Relaxed surfaces of TiW2C3 (P63/mmc)

Miller indices refer to the conventional cell with roughly a = 3.0 Å, c = 15.9 Å. A slab's termination, or an adsorbate's site, needn't be the most stable one. Unless it was free, the lattice is the bulk crystal's, which may come from another functional.

A (10-10) slab (24 C, 8 Ti and 16 W atoms), relaxed in PBEsol:
48
Lattice="2.9629 0 0 0 15.8541 0 0 0 25.8592" pbc="T T F"
W 1.481 10.48 7.555
W 1.481 13.301 7.555
C 0 9.175 8.156
C 0 14.606 8.156
C 0 11.891 8.302
Ti 1.481 7.953 9.12
Ti 1.481 15.828 9.12
C 0 1.265 9.856
C 0 6.662 9.856
W 0 10.484 9.967
W 0 13.297 9.967
C 0 3.964 10.211
W 1.481 2.556 10.756
W 1.481 5.371 10.756
C 1.481 9.185 10.786
C 1.481 11.891 10.828
C 1.481 14.596 10.786
Ti 0 0.008 11.656
Ti 0 7.919 11.656
C 1.481 1.267 12.474
C 1.481 3.964 12.518
C 1.481 6.66 12.474
W 1.481 10.482 12.52
W 1.481 13.299 12.52
W 0 2.555 13.339
W 0 5.372 13.339
C 0 11.891 13.341
C 0 9.194 13.385
C 0 14.587 13.385
Ti 1.481 7.935 14.203
Ti 1.481 15.846 14.203
C 0 3.964 15.031
C 0 1.258 15.074
C 0 6.669 15.074
W 0 10.483 15.103
W 0 13.298 15.103
C 1.481 11.891 15.649
W 1.481 2.557 15.892
W 1.481 5.37 15.892
C 1.481 9.193 16.003
C 1.481 14.589 16.003
Ti 0 0.026 16.739
Ti 0 7.901 16.739
C 1.481 3.964 17.558
C 1.481 1.248 17.703
C 1.481 6.679 17.703
W 0 2.553 18.304
W 0 5.374 18.304

A (10-10) slab with CTiW2 beyond the crystal's formula (52 C, 18 Ti and 36 W atoms), relaxed in PBEsol:
106
Lattice="2.9629 0 0 0 31.7082 0 0 0 27.5698" pbc="T T F"
Ti 0 31.677 7.484
C 1.481 1.22 8.105
W 1.481 10.543 8.365
W 1.481 13.351 8.393
W 1.481 26.303 8.407
W 1.481 29.162 8.375
C 1.481 3.985 8.556
C 0 9.223 8.947
W 0 2.474 9.046
C 0 14.647 9.003
C 0 25.008 9.025
C 0 11.933 9.129
C 0 27.728 9.109
C 0 30.428 9.093
W 0 5.231 9.164
Ti 1.481 7.997 9.839
Ti 1.481 15.858 9.977
Ti 1.481 23.796 10.004
Ti 1.481 31.668 9.957
C 0 6.676 10.688
C 0 17.14 10.722
C 0 22.513 10.749
C 0 1.26 10.774
C 0 3.974 10.825
W 0 10.504 10.778
W 0 13.32 10.804
W 0 26.332 10.813
W 0 29.146 10.833
C 0 19.826 11.096
W 1.481 2.553 11.638
W 1.481 5.394 11.635
C 1.481 9.192 11.571
C 1.481 14.613 11.632
W 1.481 18.418 11.635
W 1.481 21.226 11.649
C 1.481 11.904 11.653
C 1.481 25.033 11.652
C 1.481 27.731 11.689
C 1.481 30.429 11.676
Ti 0 7.907 12.432
Ti 0 0.009 12.502
Ti 0 15.87 12.513
Ti 0 23.765 12.553
C 1.481 3.977 13.338
C 1.481 6.674 13.325
W 1.481 10.482 13.339
C 1.481 17.123 13.342
C 1.481 1.275 13.351
W 1.481 13.301 13.354
C 1.481 19.821 13.404
C 1.481 22.515 13.379
W 1.481 26.322 13.379
W 1.481 29.133 13.385
W 0 2.575 14.185
W 0 5.386 14.191
C 0 9.193 14.191
C 0 11.887 14.165
C 0 14.585 14.228
W 0 18.407 14.216
W 0 21.226 14.231
C 0 25.034 14.245
C 0 27.731 14.232
C 0 30.433 14.218
Ti 1.481 7.943 15.017
Ti 1.481 15.838 15.057
Ti 1.481 23.802 15.138
Ti 1.481 31.699 15.068
C 0 1.279 15.894
C 0 3.977 15.881
C 0 6.675 15.917
W 0 10.482 15.921
W 0 13.29 15.935
C 0 17.096 15.938
C 0 19.805 15.916
W 0 26.314 15.934
W 0 29.155 15.932
C 0 22.516 15.998
C 1.481 11.882 16.473
W 1.481 2.562 16.736
C 1.481 27.734 16.745
W 1.481 5.377 16.757
C 1.481 9.195 16.821
C 1.481 14.568 16.848
W 1.481 18.388 16.765
W 1.481 21.205 16.792
C 1.481 30.448 16.795
C 1.481 25.032 16.881
Ti 0 0.04 17.613
Ti 0 7.912 17.566
Ti 0 15.85 17.593
Ti 0 23.711 17.731
C 1.481 19.775 18.441
W 1.481 26.477 18.406
C 1.481 1.28 18.476
C 1.481 3.98 18.461
C 1.481 6.7 18.545
W 1.481 29.234 18.524
C 1.481 17.061 18.567
C 1.481 22.485 18.623
C 0 27.723 19.014
W 0 2.546 19.195
W 0 5.405 19.163
W 0 18.357 19.177
W 0 21.166 19.205
C 0 30.489 19.465
Ti 1.481 0.031 20.085

A (10-10) slab with Ti2 beyond the crystal's formula (54 C, 20 Ti and 36 W atoms), relaxed in PBEsol:
110
Lattice="2.9629 0 0 0 31.7082 0 0 0 28.4251" pbc="T T F"
W 1.481 10.478 7.552
W 1.481 13.305 7.554
C 0 9.172 8.152
C 0 14.611 8.155
C 0 11.892 8.292
Ti 1.481 7.953 9.119
Ti 1.481 15.83 9.122
Ti 1.481 0.019 9.191
Ti 1.481 23.762 9.193
C 0 1.249 9.808
C 0 22.532 9.813
C 0 6.66 9.867
C 0 17.122 9.871
W 0 10.485 9.957
W 0 13.297 9.959
W 0 29.18 10.05
W 0 26.308 10.052
C 0 3.947 10.227
C 0 19.834 10.235
C 1.481 27.745 10.742
W 1.481 2.559 10.762
W 1.481 5.374 10.769
C 1.481 9.184 10.779
C 1.481 11.891 10.825
C 1.481 14.598 10.782
W 1.481 18.408 10.777
W 1.481 21.223 10.769
C 1.481 25.037 10.784
C 1.481 30.452 10.78
Ti 0 7.92 11.66
Ti 0 15.863 11.66
Ti 0 23.794 11.661
Ti 0 31.695 11.661
C 1.481 1.268 12.485
C 1.481 3.952 12.528
C 1.481 6.654 12.476
W 1.481 10.482 12.513
W 1.481 13.297 12.516
C 1.481 17.124 12.481
C 1.481 19.83 12.531
C 1.481 22.515 12.489
W 1.481 26.335 12.515
W 1.481 29.155 12.511
W 0 2.555 13.35
W 0 5.362 13.341
W 0 18.414 13.344
C 0 9.193 13.364
C 0 11.89 13.366
C 0 14.584 13.368
W 0 21.229 13.354
C 0 25.058 13.372
C 0 27.745 13.372
C 0 30.435 13.367
Ti 1.481 0 14.213
Ti 1.481 7.921 14.218
Ti 1.481 15.854 14.213
Ti 1.481 23.787 14.207
C 0 1.273 15.058
C 0 3.963 15.053
C 0 6.65 15.053
W 0 10.479 15.071
W 0 13.294 15.081
C 0 17.124 15.057
C 0 19.818 15.059
C 0 22.515 15.061
W 0 26.346 15.085
W 0 29.153 15.075
W 1.481 2.553 15.914
W 1.481 5.373 15.91
C 1.481 9.193 15.937
C 1.481 11.879 15.894
C 1.481 14.584 15.944
W 1.481 18.411 15.909
W 1.481 21.226 15.912
C 1.481 25.054 15.949
C 1.481 27.756 15.897
C 1.481 30.44 15.94
Ti 0 0.013 16.764
Ti 0 7.914 16.764
Ti 0 15.845 16.765
Ti 0 23.788 16.765
C 1.481 1.256 17.645
C 1.481 6.671 17.641
W 1.481 13.3 17.648
C 1.481 17.11 17.643
C 1.481 19.817 17.6
C 1.481 22.524 17.646
C 1.481 3.964 17.683
W 1.481 10.486 17.656
W 1.481 26.334 17.656
W 1.481 29.149 17.663
C 0 11.874 18.19
C 0 27.761 18.198
W 0 2.529 18.375
W 0 5.4 18.373
W 0 18.411 18.467
W 0 21.223 18.468
C 0 9.176 18.612
C 0 14.586 18.554
C 0 25.048 18.558
C 0 30.459 18.617
Ti 1.481 7.946 19.232
Ti 1.481 31.69 19.234
Ti 1.481 15.878 19.303
Ti 1.481 23.755 19.306
C 0 19.816 20.133
C 0 17.097 20.27
C 0 22.537 20.273
W 1.481 18.403 20.871
W 1.481 21.23 20.873

A (10-10) slab with C2Ti2W2 beyond the crystal's formula (50 C, 18 Ti and 34 W atoms), relaxed in PBEsol:
102
Lattice="2.9629 0 0 0 31.7082 0 0 0 27.5698" pbc="T T F"
Ti 0 0.087 7.481
C 1.481 1.375 8.181
W 1.481 10.498 8.393
W 1.481 13.318 8.404
W 1.481 26.328 8.405
W 1.481 29.181 8.361
C 0 9.19 8.988
C 0 14.621 9.009
C 0 25.029 9.024
C 0 11.906 9.143
C 0 27.75 9.108
C 0 30.458 9.06
W 0 2.419 9.218
Ti 1.481 31.669 9.948
Ti 1.481 7.981 9.951
Ti 1.481 15.84 9.976
Ti 1.481 23.817 9.996
C 0 6.668 10.69
C 0 17.13 10.716
C 0 22.528 10.74
C 0 1.245 10.815
C 0 3.923 10.783
W 0 10.495 10.804
W 0 13.306 10.814
W 0 26.343 10.818
W 0 29.158 10.821
C 0 19.828 11.079
W 1.481 5.39 11.533
C 1.481 9.192 11.62
C 1.481 14.603 11.638
W 1.481 18.418 11.619
W 1.481 21.234 11.632
W 1.481 2.577 11.684
C 1.481 11.896 11.671
C 1.481 25.052 11.66
C 1.481 27.732 11.683
C 1.481 30.436 11.66
Ti 0 0.007 12.51
Ti 0 7.925 12.49
Ti 0 15.866 12.512
Ti 0 23.79 12.535
C 1.481 3.969 13.34
C 1.481 6.646 13.282
C 1.481 17.124 13.333
C 1.481 22.522 13.349
C 1.481 1.278 13.37
W 1.481 10.479 13.359
W 1.481 13.299 13.367
C 1.481 19.822 13.386
W 1.481 26.335 13.41
W 1.481 29.139 13.358
W 0 2.569 14.212
W 0 5.374 14.159
C 0 9.186 14.22
C 0 11.886 14.183
C 0 14.584 14.237
W 0 18.409 14.202
W 0 21.229 14.211
C 0 27.739 14.23
C 0 30.431 14.2
C 0 25.062 14.288
Ti 1.481 7.918 15.035
Ti 1.481 15.842 15.058
Ti 1.481 23.783 15.079
Ti 1.481 31.701 15.06
C 0 1.272 15.91
C 0 3.976 15.887
C 0 6.656 15.91
W 0 10.474 15.938
C 0 17.106 15.932
C 0 19.812 15.899
C 0 22.516 15.95
W 0 29.131 15.885
W 0 13.29 15.951
W 0 26.318 16.037
C 1.481 11.88 16.491
W 1.481 2.55 16.749
W 1.481 5.365 16.752
C 1.481 9.18 16.83
W 1.481 18.402 16.755
W 1.481 21.213 16.766
C 1.481 27.785 16.787
C 1.481 30.463 16.755
C 1.481 14.578 16.854
C 1.481 25.04 16.88
Ti 0 0.04 17.621
Ti 0 7.891 17.574
Ti 0 15.868 17.593
Ti 0 23.727 17.619
C 1.481 19.802 18.426
W 1.481 29.289 18.352
C 1.481 1.25 18.51
C 1.481 3.958 18.462
C 1.481 6.679 18.546
C 1.481 17.087 18.561
C 1.481 22.518 18.582
W 0 2.527 19.208
W 0 5.38 19.164
W 0 18.39 19.166
W 0 21.21 19.177
C 0 30.333 19.389
Ti 1.481 31.621 20.088

A (10-10) slab with C2W4 beyond the crystal's formula (50 C, 16 Ti and 36 W atoms), relaxed in PBEsol:
102
Lattice="2.9629 0 0 0 31.7082 0 0 0 25.8592" pbc="T T F"
W 1.481 13.236 7.536
W 1.481 26.399 7.507
W 1.481 29.206 7.536
W 1.481 10.429 7.565
C 1.481 19.807 7.736
C 0 14.554 8.124
C 0 25.08 8.094
C 0 30.503 8.145
C 0 9.132 8.174
C 0 11.847 8.302
W 0 18.467 8.335
W 0 21.153 8.323
C 0 27.788 8.272
Ti 1.481 15.763 9.025
Ti 1.481 23.869 8.993
Ti 1.481 0.004 9.119
Ti 1.481 7.926 9.15
C 0 1.284 9.867
C 0 6.649 9.895
W 0 13.274 9.95
C 0 17.094 9.885
C 0 22.536 9.86
W 0 26.361 9.924
W 0 29.176 9.947
W 0 10.458 9.972
C 0 19.815 9.97
C 0 3.966 10.24
C 1.481 25.053 10.726
W 1.481 2.56 10.78
W 1.481 5.363 10.795
C 1.481 9.165 10.804
C 1.481 11.873 10.83
C 1.481 14.583 10.756
W 1.481 18.39 10.802
W 1.481 21.244 10.79
C 1.481 27.762 10.797
C 1.481 30.469 10.775
Ti 0 15.878 11.627
Ti 0 23.767 11.588
Ti 0 0.015 11.657
Ti 0 7.902 11.696
C 1.481 1.266 12.487
C 1.481 6.653 12.521
W 1.481 10.474 12.524
W 1.481 13.296 12.512
C 1.481 17.115 12.51
C 1.481 19.82 12.493
C 1.481 22.528 12.475
W 1.481 26.342 12.484
W 1.481 29.16 12.497
C 1.481 3.961 12.55
C 0 14.593 13.35
W 0 18.412 13.348
W 0 21.234 13.335
C 0 25.055 13.338
C 0 27.748 13.309
W 0 2.548 13.362
W 0 5.366 13.375
C 0 9.18 13.384
C 0 11.888 13.366
C 0 30.442 13.372
Ti 1.481 15.83 14.232
Ti 1.481 23.806 14.163
Ti 1.481 31.693 14.202
Ti 1.481 7.941 14.272
C 0 19.835 15.029
C 0 1.24 15.085
C 0 3.947 15.062
C 0 6.655 15.133
W 0 10.464 15.069
W 0 13.318 15.057
C 0 17.125 15.103
C 0 22.543 15.055
W 0 26.345 15.064
W 0 29.148 15.08
C 1.481 27.742 15.619
W 1.481 2.532 15.912
W 1.481 5.348 15.935
C 1.481 11.894 15.89
W 1.481 18.434 15.91
W 1.481 21.25 15.887
C 1.481 9.172 15.999
C 1.481 14.614 15.974
C 1.481 25.06 15.964
C 1.481 30.425 15.993
Ti 0 23.782 16.709
Ti 0 31.704 16.74
Ti 0 15.945 16.834
Ti 0 7.839 16.867
W 1.481 10.555 17.536
W 1.481 13.241 17.524
C 1.481 3.92 17.587
C 1.481 19.861 17.557
C 1.481 1.205 17.714
C 1.481 17.154 17.735
C 1.481 22.576 17.686
C 1.481 6.628 17.765
C 0 11.901 18.123
W 0 2.502 18.323
W 0 18.472 18.323
W 0 21.279 18.294
W 0 5.31 18.352

A (10-10) slab with CTiW2 beyond the crystal's formula (28 C, 10 Ti and 20 W atoms), relaxed in PBEsol:
58
Lattice="2.9629 0 0 0 15.8541 0 0 0 27.5698" pbc="T T F"
Ti 0 0.008 7.482
C 1.481 1.252 8.111
W 1.481 10.51 8.363
W 1.481 13.352 8.356
C 1.481 4.008 8.577
C 0 9.201 8.963
W 0 2.497 9.061
C 0 11.914 9.085
C 0 14.609 9.088
W 0 5.248 9.193
Ti 1.481 7.989 9.874
Ti 1.481 15.838 9.957
C 0 6.679 10.728
C 0 1.276 10.784
C 0 3.984 10.847
W 0 10.497 10.774
W 0 13.313 10.818
C 1.481 9.19 11.588
W 1.481 2.562 11.655
W 1.481 5.399 11.667
C 1.481 11.89 11.662
C 1.481 14.589 11.668
Ti 0 0.015 12.504
Ti 0 7.901 12.477
W 1.481 10.47 13.348
C 1.481 1.277 13.36
C 1.481 3.979 13.364
C 1.481 6.674 13.372
W 1.481 13.281 13.368
W 0 2.573 14.202
W 0 5.384 14.222
C 0 9.18 14.198
C 0 11.875 14.206
C 0 14.577 14.21
Ti 1.481 7.953 15.093
Ti 1.481 15.839 15.066
C 0 1.265 15.901
C 0 3.964 15.908
W 0 10.455 15.902
W 0 13.292 15.915
C 0 6.664 15.981
C 1.481 11.87 16.722
W 1.481 2.541 16.752
W 1.481 5.357 16.795
C 1.481 9.175 16.841
C 1.481 14.578 16.786
Ti 0 0.016 17.612
Ti 0 7.866 17.696
W 1.481 10.607 18.377
C 1.481 1.245 18.482
C 1.481 3.94 18.485
W 1.481 13.357 18.509
C 1.481 6.653 18.607
C 0 11.846 18.993
W 0 2.502 19.213
W 0 5.344 19.207
C 0 14.602 19.459
Ti 1.481 15.846 20.088

A (10-10) slab with CTi5W2 beyond the crystal's formula (46 C, 20 Ti and 32 W atoms), relaxed in PBEsol:
98
Lattice="5.9258 0 0 0 15.8541 0 0 0 25.0038" pbc="T T F"
Ti 2.969 0.045 7.471
Ti 5.92 0.045 7.471
Ti 2.969 7.882 7.471
Ti 5.92 7.882 7.471
C 1.481 1.235 8.132
C 4.444 1.362 8.119
C 4.444 6.565 8.119
C 1.481 6.692 8.132
W 1.481 10.449 8.329
W 4.444 10.453 8.337
W 1.481 13.332 8.329
W 4.444 13.328 8.337
C 1.481 3.964 8.494
C 2.964 11.891 9.021
C 5.925 11.891 9.021
W 0.033 2.501 9.09
W 2.93 2.501 9.09
W 0.033 5.426 9.09
W 2.93 5.426 9.09
C 0.001 9.177 9.06
C 2.962 9.177 9.06
C 0.001 14.604 9.06
C 2.962 14.604 9.06
Ti 1.481 7.941 9.943
Ti 1.481 15.84 9.943
Ti 4.444 7.949 9.951
Ti 4.444 15.832 9.951
C 0.006 1.269 10.783
C 2.956 1.269 10.783
C 2.978 3.964 10.788
C 5.911 3.964 10.788
C 0.006 6.658 10.783
C 2.956 6.658 10.783
W 0.001 10.479 10.792
W 2.962 10.479 10.792
W 0.001 13.302 10.792
W 2.962 13.302 10.792
W 4.444 2.564 11.632
W 4.444 5.363 11.632
C 4.444 9.201 11.647
C 4.444 14.58 11.647
W 1.481 2.564 11.655
W 1.481 5.363 11.655
C 1.481 9.206 11.655
C 1.481 11.891 11.656
C 4.444 11.891 11.653
C 1.481 14.576 11.655
Ti 0 0 12.502
Ti 2.963 0 12.502
Ti 0 7.927 12.502
Ti 2.963 7.927 12.502
C 4.444 1.279 13.348
C 4.444 3.964 13.348
C 4.444 6.648 13.348
W 4.444 10.491 13.348
W 4.444 13.29 13.348
C 1.481 1.274 13.357
C 1.481 3.964 13.351
C 1.481 6.653 13.357
W 1.481 10.491 13.372
W 1.481 13.29 13.372
W 2.964 2.552 14.212
W 5.925 2.552 14.212
W 2.964 5.375 14.212
W 5.925 5.375 14.212
C 2.969 9.196 14.221
C 5.919 9.196 14.221
C 0.015 11.891 14.215
C 2.948 11.891 14.215
C 2.969 14.585 14.221
C 5.919 14.585 14.221
Ti 1.481 0.022 15.053
Ti 4.444 0.014 15.061
Ti 1.481 7.905 15.053
Ti 4.444 7.913 15.061
C 2.964 1.25 15.944
C 5.925 1.25 15.944
C 2.964 6.677 15.944
C 5.925 6.677 15.944
W 2.996 10.428 15.914
W 5.893 10.428 15.914
W 2.996 13.353 15.914
W 5.893 13.353 15.914
C 0.001 3.964 15.983
C 2.962 3.964 15.983
C 4.444 11.891 16.51
W 1.481 2.526 16.667
W 4.444 2.522 16.675
W 1.481 5.401 16.667
W 4.444 5.405 16.675
C 4.444 9.162 16.872
C 1.481 9.289 16.885
C 1.481 14.492 16.885
C 4.444 14.619 16.872
Ti 0.006 7.972 17.533
Ti 2.957 7.972 17.533
Ti 0.006 15.809 17.533
Ti 2.957 15.809 17.533

A (10-10) slab with CTi3W2 beyond the crystal's formula (22 C, 10 Ti and 16 W atoms), relaxed in PBEsol:
48
Lattice="2.9629 0 0 0 15.8541 0 0 0 25.0038" pbc="T T F"
Ti 0 0.077 7.466
Ti 0 7.85 7.466
C 1.481 1.356 8.153
C 1.481 6.571 8.153
W 1.481 10.443 8.311
W 1.481 13.338 8.311
C 0 9.172 9.041
C 0 11.891 9.009
C 0 14.609 9.041
W 0 2.476 9.131
W 0 5.451 9.131
Ti 1.481 7.964 9.938
Ti 1.481 15.817 9.938
C 0 1.276 10.787
C 0 3.964 10.789
C 0 6.651 10.787
W 0 10.48 10.775
W 0 13.302 10.775
C 1.481 9.202 11.64
C 1.481 11.891 11.635
C 1.481 14.579 11.64
W 1.481 2.571 11.667
W 1.481 5.356 11.667
Ti 0 0 12.502
Ti 0 7.927 12.502
W 1.481 10.498 13.337
W 1.481 13.283 13.337
C 1.481 1.275 13.364
C 1.481 3.964 13.369
C 1.481 6.652 13.364
W 0 2.553 14.228
W 0 5.374 14.228
C 0 9.203 14.217
C 0 11.891 14.215
C 0 14.578 14.217
Ti 1.481 0.037 15.066
Ti 1.481 7.89 15.066
W 0 10.403 15.873
W 0 13.378 15.873
C 0 1.245 15.962
C 0 3.964 15.994
C 0 6.682 15.962
W 1.481 2.516 16.692
W 1.481 5.411 16.692
C 1.481 9.284 16.851
C 1.481 14.498 16.851
Ti 0 8.004 17.538
Ti 0 15.777 17.538

A (10-10) slab with CTi5W2 beyond the crystal's formula (46 C, 20 Ti and 32 W atoms), relaxed in PBEsol:
98
Lattice="2.9629 0 0 0 31.7082 0 0 0 25.0038" pbc="T T F"
Ti 0 0.006 7.488
Ti 0 7.908 7.456
Ti 0 15.952 7.461
Ti 0 23.699 7.493
C 1.481 1.245 8.104
C 1.481 6.674 8.082
C 1.481 17.227 8.155
C 1.481 22.42 8.175
W 1.481 10.472 8.298
W 1.481 13.361 8.3
W 1.481 29.162 8.347
W 1.481 26.279 8.35
C 1.481 3.963 8.525
W 0 5.372 9.043
C 0 9.196 9.034
C 0 11.911 8.994
C 0 14.627 9.035
C 0 27.725 9.039
W 0 2.55 9.056
W 0 18.338 9.14
W 0 21.301 9.149
C 0 25.012 9.076
C 0 30.438 9.075
Ti 1.481 7.955 9.919
Ti 1.481 15.828 9.935
Ti 1.481 23.809 9.97
Ti 1.481 31.679 9.953
C 0 1.269 10.771
C 0 3.967 10.814
C 0 6.667 10.757
W 0 10.492 10.757
W 0 13.313 10.764
C 0 17.133 10.792
C 0 19.814 10.806
C 0 22.495 10.807
W 0 26.322 10.815
W 0 29.143 10.807
W 1.481 2.563 11.632
W 1.481 5.377 11.621
C 1.481 9.213 11.619
C 1.481 11.901 11.62
C 1.481 14.585 11.633
W 1.481 18.421 11.678
W 1.481 21.203 11.688
C 1.481 25.044 11.677
C 1.481 27.735 11.67
C 1.481 30.428 11.663
Ti 0 0 12.502
Ti 0 7.947 12.474
Ti 0 15.854 12.502
Ti 0 23.761 12.53
C 1.481 1.28 13.341
C 1.481 3.974 13.334
C 1.481 6.664 13.327
W 1.481 10.505 13.316
W 1.481 13.287 13.326
C 1.481 17.123 13.371
C 1.481 19.808 13.384
C 1.481 22.495 13.385
W 1.481 26.331 13.383
W 1.481 29.145 13.372
W 0 2.565 14.197
W 0 5.386 14.189
C 0 9.213 14.197
C 0 11.894 14.198
C 0 14.575 14.212
W 0 18.395 14.24
W 0 21.216 14.247
C 0 25.042 14.247
C 0 27.741 14.189
C 0 30.439 14.233
Ti 1.481 7.9 15.034
Ti 1.481 0.029 15.051
Ti 1.481 15.88 15.068
Ti 1.481 23.753 15.085
C 0 1.27 15.929
C 0 6.696 15.928
W 0 10.407 15.854
W 0 13.37 15.863
W 0 29.158 15.948
C 0 3.983 15.965
C 0 17.081 15.969
C 0 19.797 16.01
C 0 22.512 15.97
W 0 26.336 15.961
C 1.481 27.745 16.479
W 1.481 2.546 16.657
W 1.481 5.429 16.654
W 1.481 18.347 16.704
W 1.481 21.236 16.706
C 1.481 9.288 16.829
C 1.481 14.481 16.849
C 1.481 25.034 16.922
C 1.481 30.463 16.9
Ti 0 8.009 17.511
Ti 0 15.756 17.542
Ti 0 23.8 17.548
Ti 0 31.702 17.516

A (10-10) slab with Ti2 beyond the crystal's formula (24 C, 10 Ti and 16 W atoms), relaxed in PBEsol:
50
Lattice="2.9629 0 0 0 15.8541 0 0 0 25.0038" pbc="T T F"
Ti 0 0.021 7.483
Ti 0 7.907 7.483
C 1.481 1.255 8.104
C 1.481 6.672 8.104
W 1.481 10.453 8.338
W 1.481 13.328 8.338
C 1.481 3.964 8.536
C 0 11.891 9.029
W 0 2.555 9.062
W 0 5.372 9.062
C 0 9.183 9.071
C 0 14.598 9.071
Ti 1.481 7.946 9.95
Ti 1.481 15.835 9.95
C 0 1.271 10.775
C 0 3.964 10.826
C 0 6.656 10.775
W 0 10.481 10.799
W 0 13.3 10.799
W 1.481 2.559 11.64
W 1.481 5.368 11.64
C 1.481 9.201 11.658
C 1.481 11.891 11.658
C 1.481 14.58 11.658
Ti 0 0 12.502
Ti 0 7.927 12.502
C 1.481 1.274 13.346
C 1.481 3.964 13.346
C 1.481 6.653 13.346
W 1.481 10.486 13.364
W 1.481 13.295 13.364
W 0 2.554 14.204
W 0 5.373 14.204
C 0 9.198 14.229
C 0 11.891 14.178
C 0 14.583 14.229
Ti 1.481 0.019 15.054
Ti 1.481 7.908 15.054
C 0 1.256 15.933
C 0 6.671 15.933
W 0 10.482 15.942
W 0 13.299 15.942
C 0 3.964 15.975
C 1.481 11.891 16.468
W 1.481 2.526 16.666
W 1.481 5.401 16.666
C 1.481 9.182 16.9
C 1.481 14.599 16.9
Ti 0 7.948 17.521
Ti 0 15.834 17.521

A (10-10) slab with W4 beyond the crystal's formula (54 C, 18 Ti and 40 W atoms), relaxed in PBEsol:
112
Lattice="2.9629 0 0 0 31.7082 0 0 0 27.5698" pbc="T T F"
Ti 0 7.922 7.516
C 1.481 6.682 8.148
W 1.481 26.368 8.346
W 1.481 10.419 8.387
W 1.481 13.251 8.376
W 1.481 29.164 8.363
C 1.481 3.937 8.607
C 1.481 19.792 8.579
C 0 25.054 8.935
C 0 14.561 8.972
C 0 30.472 8.963
W 0 5.441 9.099
C 0 9.166 9.125
C 0 11.853 9.11
C 0 27.763 9.109
W 0 2.696 9.217
W 0 18.452 9.182
W 0 21.137 9.165
Ti 1.481 23.849 9.837
Ti 1.481 15.761 9.879
Ti 1.481 31.676 9.881
Ti 1.481 7.942 10
C 0 1.265 10.747
C 0 17.088 10.738
C 0 22.522 10.703
C 0 6.658 10.828
W 0 10.461 10.849
W 0 13.274 10.792
C 0 19.802 10.813
W 0 26.345 10.759
W 0 29.164 10.773
C 0 3.959 10.877
C 1.481 14.579 11.605
W 1.481 21.231 11.632
C 1.481 25.041 11.566
C 1.481 27.752 11.634
C 1.481 30.465 11.59
W 1.481 2.543 11.69
W 1.481 5.375 11.695
C 1.481 9.187 11.706
C 1.481 11.885 11.687
W 1.481 18.38 11.652
Ti 0 23.752 12.43
Ti 0 0.038 12.482
Ti 0 15.87 12.481
Ti 0 7.911 12.557
C 1.481 19.804 13.339
C 1.481 22.513 13.319
W 1.481 26.341 13.322
W 1.481 29.16 13.33
C 1.481 1.261 13.384
C 1.481 3.962 13.397
C 1.481 6.657 13.413
W 1.481 10.494 13.397
W 1.481 13.305 13.369
C 1.481 17.108 13.362
W 0 2.548 14.24
W 0 5.368 14.248
C 0 11.905 14.231
C 0 14.601 14.208
W 0 18.403 14.2
W 0 21.214 14.173
C 0 25.051 14.156
C 0 27.746 14.173
C 0 30.447 14.186
C 0 9.195 14.251
Ti 1.481 23.797 15.012
Ti 1.481 7.956 15.139
Ti 1.481 15.838 15.089
Ti 1.481 31.67 15.088
C 0 3.956 15.935
W 0 10.478 15.938
W 0 13.328 15.918
C 0 19.824 15.883
C 0 22.521 15.863
W 0 26.334 15.875
W 0 29.165 15.88
C 0 1.243 15.98
C 0 6.667 16.004
C 0 17.129 15.964
W 1.481 21.247 16.721
C 1.481 25.05 16.741
C 1.481 27.75 16.693
W 1.481 2.544 16.797
W 1.481 5.363 16.811
C 1.481 11.906 16.756
C 1.481 14.62 16.832
W 1.481 18.434 16.778
C 1.481 30.443 16.823
C 1.481 9.186 16.867
Ti 0 23.766 17.57
Ti 0 0.033 17.689
Ti 0 7.859 17.732
Ti 0 15.947 17.691
W 1.481 10.571 18.404
W 1.481 13.256 18.388
C 1.481 22.542 18.444
W 1.481 29.012 18.353
C 1.481 3.945 18.461
C 1.481 19.855 18.46
W 1.481 26.267 18.471
C 1.481 1.236 18.607
C 1.481 6.654 18.635
C 1.481 17.148 18.597
C 0 11.916 18.99
C 0 27.771 18.963
W 0 2.544 19.207
W 0 5.34 19.224
W 0 18.458 19.194
W 0 21.289 19.183
C 0 25.026 19.422
Ti 1.481 23.786 20.054

A (10-10) slab with C2W4 beyond the crystal's formula (26 C, 8 Ti and 20 W atoms), relaxed in PBEsol:
54
Lattice="2.9629 0 0 0 15.8541 0 0 0 25.8592" pbc="T T F"
W 1.481 10.495 7.518
W 1.481 13.286 7.518
C 1.481 3.964 7.754
C 0 9.186 8.115
C 0 14.595 8.115
W 0 2.622 8.348
W 0 5.305 8.348
C 0 11.891 8.277
Ti 1.481 7.991 9.028
Ti 1.481 15.79 9.028
C 0 1.252 9.898
C 0 6.675 9.898
W 0 10.482 9.934
W 0 13.299 9.934
C 0 3.964 9.989
C 1.481 9.184 10.75
C 1.481 14.598 10.75
W 1.481 2.541 10.819
W 1.481 5.386 10.819
C 1.481 11.891 10.803
Ti 0 0.028 11.63
Ti 0 7.899 11.63
C 1.481 1.261 12.518
C 1.481 3.964 12.518
C 1.481 6.666 12.518
W 1.481 10.481 12.494
W 1.481 13.3 12.494
C 0 9.188 13.341
C 0 11.891 13.342
C 0 14.593 13.341
W 0 2.554 13.365
W 0 5.373 13.365
Ti 1.481 7.955 14.229
Ti 1.481 15.827 14.229
W 0 10.468 15.04
W 0 13.313 15.04
C 0 1.257 15.109
C 0 3.964 15.056
C 0 6.671 15.109
W 1.481 2.555 15.925
W 1.481 5.372 15.925
C 1.481 11.891 15.87
C 1.481 9.179 15.962
C 1.481 14.602 15.962
Ti 0 0.064 16.831
Ti 0 7.863 16.831
W 1.481 10.55 17.511
W 1.481 13.232 17.511
C 1.481 3.964 17.582
C 1.481 1.259 17.744
C 1.481 6.668 17.744
C 0 11.891 18.105
W 0 2.568 18.341
W 0 5.359 18.341
